Relaxed surfaces of TaSe2 (R3m)

Miller indices refer to the conventional cell with roughly a = 3.5 Å, c = 19.7 Å. A slab's termination, or an adsorbate's site, needn't be the most stable one. Unless it was free, the lattice is the bulk crystal's, which may come from another functional.

A (0001) slab (16 Se and 8 Ta atoms), relaxed in r2SCAN+D4 with the first 8 atoms held:
24
Lattice="3.4622 0 0 0 11.96 0 0 0 24.8152" pbc="T T F"
Se 0 -0.001 10.78
Se 1.731 2.988 10.795
Se 0 5.979 10.78
Se 1.731 8.969 10.795
Se 0 1.989 14.02
Se 1.731 4.981 14.036
Se 0 7.969 14.02
Se 1.731 10.961 14.036
Se 1.731 2.988 7.448
Se 1.731 8.968 7.448
Se 0 0 7.465
Se 0 5.98 7.465
Ta 0 1.995 9.123
Ta 1.731 4.97 9.124
Ta 0 7.975 9.123
Ta 1.731 10.95 9.124
Ta 1.731 0.997 15.691
Ta 0 3.971 15.691
Ta 1.731 6.977 15.691
Ta 0 9.951 15.691
Se 0 1.989 17.367
Se 1.731 4.98 17.351
Se 0 7.969 17.367
Se 1.731 10.96 17.351

A (11-20) slab (56 Se and 28 Ta atoms), relaxed in r2SCAN+D4:
84
Lattice="11.96 0 0 -1.9986 13.1404 0 0 0 25.2865" pbc="T T F"
Se 1.949 1.798 7.449
Se 7.929 1.798 7.449
Se 3.939 8.37 7.448
Se 9.919 8.37 7.448
Se 3.942 4.749 7.456
Se 9.922 4.749 7.456
Se -0.046 11.318 7.455
Se 5.934 11.318 7.455
Ta 2.376 6.554 7.848
Ta 8.356 6.554 7.848
Ta -1.613 13.122 7.847
Ta 4.367 13.122 7.847
Se 4.891 1.666 9.137
Se 10.871 1.666 9.137
Se 0.89 4.899 9.146
Se 6.87 4.899 9.146
Se 0.901 8.239 9.137
Se 6.881 8.239 9.137
Se 2.881 11.467 9.146
Se 8.861 11.467 9.146
Ta 2.863 0.01 9.181
Ta 8.843 0.01 9.181
Ta 4.853 6.582 9.181
Ta 10.833 6.582 9.181
Ta 0.045 0.003 10.868
Ta 6.025 0.003 10.868
Se 1.98 1.679 10.938
Se 7.96 1.679 10.938
Se 3.974 4.902 10.938
Se 9.954 4.902 10.938
Ta 2.036 6.575 10.868
Ta 8.016 6.575 10.868
Se 3.971 8.25 10.938
Se 9.951 8.25 10.938
Se -0.015 11.47 10.939
Se 5.965 11.47 10.939
Ta 2.989 0.007 12.643
Ta 8.969 0.007 12.643
Se 4.978 1.638 12.643
Se 10.958 1.638 12.643
Se 0.99 4.941 12.643
Se 6.97 4.941 12.643
Ta -1 6.578 12.643
Ta 4.98 6.578 12.643
Se 0.989 8.21 12.643
Se 6.969 8.21 12.643
Se 2.98 11.51 12.643
Se 8.96 11.51 12.643
Se 1.98 1.679 14.349
Se 7.96 1.679 14.349
Se 3.974 4.902 14.348
Se 9.954 4.902 14.348
Se 3.971 8.25 14.349
Se 9.951 8.25 14.349
Se -0.015 11.47 14.348
Se 5.965 11.47 14.348
Ta 0.045 0.003 14.418
Ta 6.025 0.003 14.418
Ta 2.036 6.575 14.418
Ta 8.016 6.575 14.418
Ta 2.863 0.01 16.105
Ta 8.843 0.01 16.105
Se 4.891 1.666 16.15
Se 10.871 1.666 16.15
Se 0.89 4.899 16.141
Se 6.87 4.899 16.141
Ta 4.853 6.582 16.106
Ta 10.833 6.582 16.106
Se 0.901 8.239 16.15
Se 6.881 8.239 16.15
Se 2.881 11.467 16.14
Se 8.861 11.467 16.14
Ta 2.376 6.554 17.439
Ta 8.356 6.554 17.439
Ta -1.613 13.122 17.439
Ta 4.367 13.122 17.439
Se 1.949 1.798 17.838
Se 7.929 1.798 17.838
Se 3.942 4.749 17.83
Se 9.922 4.749 17.83
Se 3.939 8.37 17.839
Se 9.919 8.37 17.839
Se -0.046 11.318 17.832
Se 5.934 11.318 17.832

A (1 0 -1 10) slab (56 Se and 28 Ta atoms), relaxed in r2SCAN+D4 with the first 36 atoms held:
84
Lattice="13.8199 0 0 -6.9362 11.9537 0 0 0 25.9285" pbc="T T F"
Se -1.747 4.817 10.744
Se 5.163 4.817 10.744
Se 1.706 4.808 10.756
Se 8.616 4.808 10.756
Ta -0.021 3.062 11.59
Ta 3.448 3.069 11.594
Ta 6.889 3.062 11.59
Ta 10.358 3.069 11.594
Se -0.013 0.475 11.891
Se 3.441 0.483 11.878
Se 6.897 0.475 11.891
Se 10.351 0.483 11.878
Se -3.482 7.32 12.391
Se -0.029 7.311 12.403
Se 3.428 7.32 12.391
Se 6.881 7.311 12.403
Ta -1.756 5.565 13.236
Ta 1.713 5.572 13.241
Ta 5.154 5.565 13.236
Ta 8.623 5.572 13.241
Se 1.707 2.986 13.525
Se 5.162 2.978 13.538
Se 8.617 2.986 13.525
Se 12.072 2.978 13.538
Se -5.217 9.823 14.037
Se -1.763 9.814 14.05
Se 1.693 9.823 14.037
Se 5.147 9.814 14.05
Ta -3.491 8.068 14.883
Ta -0.022 8.075 14.888
Ta 3.419 8.068 14.883
Ta 6.888 8.075 14.888
Se -0.028 5.489 15.172
Se 3.427 5.481 15.185
Se 6.882 5.489 15.172
Se 10.337 5.481 15.185
Se -1.745 8.327 7.347
Se 1.711 8.326 7.347
Se 5.165 8.327 7.347
Se 8.621 8.326 7.346
Se -5.245 11.709 7.452
Se -1.79 11.706 7.46
Se 1.665 11.709 7.452
Se 5.12 11.706 7.46
Ta -3.586 9.926 8.325
Ta -0.13 9.925 8.325
Ta 3.324 9.926 8.325
Ta 6.78 9.925 8.325
Se -0.011 2.298 9.095
Se 3.44 2.3 9.102
Se 6.899 2.298 9.095
Se 10.35 2.3 9.102
Ta 1.727 0.554 9.949
Ta 8.637 0.554 9.949
Ta 5.175 0.57 9.958
Ta 12.085 0.57 9.958
Se -5.247 9.912 10.302
Se -1.792 9.919 10.297
Se 1.663 9.912 10.302
Se 5.118 9.919 10.297
Se -0.017 0.358 15.576
Se 3.463 0.4 15.583
Se 6.893 0.358 15.576
Se 10.373 0.4 15.583
Ta -5.153 10.543 16.529
Ta -1.83 10.498 16.513
Ta 1.757 10.543 16.529
Ta 5.08 10.498 16.513
Se -1.761 7.939 16.816
Se 5.149 7.939 16.816
Se 1.692 7.959 16.816
Se 8.602 7.959 16.816
Ta 0.091 0.783 17.954
Ta 3.404 0.819 17.978
Ta 7.001 0.783 17.954
Ta 10.313 0.819 17.978
Se -0.04 10.376 18.54
Se 6.87 10.376 18.54
Se -3.479 10.399 18.577
Se 3.431 10.399 18.577
Se 5.217 2.247 18.826
Se 12.127 2.247 18.826
Se 1.734 2.356 18.897
Se 8.644 2.356 18.897

A (01-18) slab (48 Se and 24 Ta atoms), relaxed in r2SCAN+D4 with the first 24 atoms held:
72
Lattice="10.9125 0 0 -4.3969 13.1018 0 0 0 25.0954" pbc="T T F"
Se 2.959 0.993 11.268
Ta 5.422 1.827 11.274
Se 1.851 4.267 11.256
Ta 4.321 5.087 11.279
Se 0.761 7.544 11.268
Ta 3.223 8.378 11.274
Se -0.348 10.818 11.256
Ta 2.122 11.638 11.279
Se 7.701 0.755 11.925
Se 6.611 4.035 11.937
Se 5.503 7.306 11.925
Se 4.412 10.585 11.937
Se 0.213 1.901 13.171
Ta 2.675 2.735 13.177
Se -0.895 5.175 13.159
Ta 1.575 5.995 13.182
Se -1.985 8.452 13.171
Ta 0.477 9.286 13.177
Se -3.094 11.726 13.159
Ta -0.624 12.546 13.182
Se 4.955 1.664 13.828
Se 3.865 4.943 13.84
Se 2.756 8.214 13.828
Se 1.666 11.494 13.84
Se -0.611 5.29 6.576
Se -2.81 11.841 6.576
Se 0.44 2.029 6.739
Se -1.758 8.58 6.74
Se 7.221 2.412 7.397
Se 6.133 5.711 7.358
Se 5.023 8.963 7.396
Se 3.934 12.262 7.358
Ta 9.469 3.279 7.732
Ta 8.447 6.428 7.703
Ta 7.271 9.83 7.732
Ta 6.248 12.979 7.703
Se 5.647 0.068 9.372
Ta 8.11 0.825 9.401
Se 4.568 3.347 9.37
Ta 7.011 4.238 9.379
Se 3.449 6.619 9.372
Ta 5.911 7.376 9.4
Se 2.37 9.898 9.37
Ta 4.812 10.789 9.379
Se 9.341 3.124 10.143
Se 8.275 6.433 10.13
Se 7.143 9.674 10.144
Se 6.076 12.984 10.13
Se 8.353 2.822 15.008
Se 7.252 6.096 15.002
Se 6.155 9.373 15.008
Se 5.054 12.647 15.002
Ta 1.025 0.358 15.082
Ta -0.059 3.635 15.069
Ta -1.173 6.909 15.082
Ta -2.257 10.186 15.069
Se 2.206 2.572 15.741
Se 1.108 5.848 15.748
Se 0.008 9.123 15.741
Se -1.091 12.399 15.748
Ta 9.091 1.305 16.966
Ta 7.99 4.58 16.966
Ta 6.892 7.856 16.966
Ta 5.792 11.131 16.966
Se 0.515 0.205 17.646
Se -0.59 3.481 17.641
Se -1.684 6.756 17.646
Se -2.788 10.032 17.641
Se 7.164 2.367 18.104
Se 6.065 5.642 18.104
Se 4.965 8.918 18.104
Se 3.867 12.193 18.104
